Relaxed crystal structures

SrNi4O8 (R-3m), relaxed in r2SCAN+U+rVV10:
{"group": "R-3m", "cell": {"a": 5.65, "c": 17.831}, "sites": [["Sr", "3a", 0, 0, 0], ["Ni", "3b", 0, 0, 0.5], ["Ni", "9d", 0.5, 0, 0.5], ["O", "6c", 0, 0, 0.2203], ["O", "18h", 0.1564, 0.8436, 0.1111]]}

Ni(NO3)2 (Pa-3), relaxed in r2SCAN+U+rVV10:
{"group": "Pa-3", "cell": {"a": 7.356}, "sites": [["Ni", "4a", 0, 0, 0], ["N", "8c", 0.3211, 0.3211, 0.3211], ["O", "24d", 0.3153, 0.4435, 0.2038]]}

Ni(NO3)2 (P3221), relaxed in r2SCAN+U+rVV10:
{"group": "P3_221", "cell": {"a": 6.743, "c": 11.588}, "sites": [["Ni", "3a", 0.467, 0, "2/3"], ["N", "6c", 0.7223, 0.1037, 0.5006], ["O", "6c", 0.6614, 0.9204, 0.5529], ["O", "6c", 0.6427, 0.228, 0.5361], ["O", "6c", 0.8546, 0.16, 0.4167]]}

Ni(NO3)2 (P21/c), relaxed in r2SCAN+U+rVV10:
{"group": "P2_1/n", "cell": {"a": 4.625, "b": 5.035, "c": 7.911, "beta": 90.76}, "sites": [["Ni", "2a", 0, 0, 0], ["N", "4e", 0.5023, 0.2631, 0.157], ["O", "4e", 0.6358, 0.2303, 0.0219], ["O", "4e", 0.2323, 0.2515, 0.1578], ["O", "4e", 0.6408, 0.3098, 0.2903]]}

Ni(NO3)2 (P21/c), relaxed in r2SCAN+U:
{"group": "P2_1/n", "cell": {"a": 4.646, "b": 5.205, "c": 7.91, "beta": 90.98}, "sites": [["Ni", "2a", 0, 0, 0], ["N", "4e", 0.5038, 0.2616, 0.1561], ["O", "4e", 0.6371, 0.225, 0.022], ["O", "4e", 0.2356, 0.2439, 0.1573], ["O", "4e", 0.6409, 0.3193, 0.2879]]}

Ni(NO3)2 (I41/a), relaxed in r2SCAN+U+rVV10:
{"group": "I4_1/a", "origin": 2, "cell": {"a": 14.412, "c": 4.476}, "sites": [["Ni", "8c", 0, 0, 0], ["N", "16f", 0.8837, 0.1226, 0.9689], ["O", "16f", 0.8769, 0.061, 0.1661], ["O", "16f", 0.9541, 0.1203, 0.8022], ["O", "16f", 0.8237, 0.1835, 0.9301]]}

Ni(NO3)2 (C2/c), relaxed in r2SCAN+U+rVV10:
{"group": "I2/a", "cell": {"a": 14.751, "b": 4.573, "c": 13.833, "beta": 92.67}, "sites": [["Ni", "4a", 0, 0, 0], ["Ni", "4d", 0.25, 0.25, 0.75], ["N", "8f", 0.134, 0.0008, 0.9027], ["N", "8f", 0.1188, 0.1949, 0.6382], ["O", "8f", 0.0678, 0.1631, 0.8795], ["O", "8f", 0.128, 0.8456, 0.9774], ["O", "8f", 0.2035, 0.9865, 0.8556], ["O", "8f", 0.1238, 0.4114, 0.694], ["O", "8f", 0.1818, 0.0092, 0.6455], ["O", "8f", 0.0546, 0.1588, 0.5775]]}

Ni(NO3)2 (I41/a), relaxed in r2SCAN+U:
{"group": "I4_1/a", "origin": 2, "cell": {"a": 14.446, "c": 4.739}, "sites": [["Ni", "8c", 0, 0, 0], ["N", "16f", 0.8848, 0.1232, 0.9721], ["O", "16f", 0.8774, 0.061, 0.1559], ["O", "16f", 0.9537, 0.1193, 0.8097], ["O", "16f", 0.827, 0.1863, 0.9437]]}

NiAs2O4 (P42/mbc), relaxed in r2SCAN+U+rVV10:
{"group": "P4_2/mbc", "cell": {"a": 8.211, "c": 5.615}, "sites": [["Ni", "4d", 0, 0.5, 0.25], ["As", "8h", 0.1834, 0.1703, 0], ["O", "8g", 0.6814, 0.1814, 0.25], ["O", "8h", 0.1081, 0.6384, 0]]}

Ni(NO3)2 (P-1), relaxed in r2SCAN+U+rVV10:
{"group": "P-1", "cell": {"a": 4.587, "b": 7.264, "c": 7.069, "alpha": 104.2, "beta": 69.49, "gamma": 113.96}, "sites": [["Ni", "1a", 0, 0, 0], ["Ni", "1h", 0.5, 0.5, 0.5], ["N", "2i", 0.6222, 0.2692, 0.1036], ["N", "2i", 0.3691, 0.1906, 0.6371], ["O", "2i", 0.7702, 0.1695, 0.9605], ["O", "2i", 0.3332, 0.2528, 0.1186], ["O", "2i", 0.7681, 0.3894, 0.2299], ["O", "2i", 0.626, 0.3414, 0.6517], ["O", "2i", 0.1901, 0.2072, 0.5473], ["O", "2i", 0.2949, 0.0308, 0.7081]]}
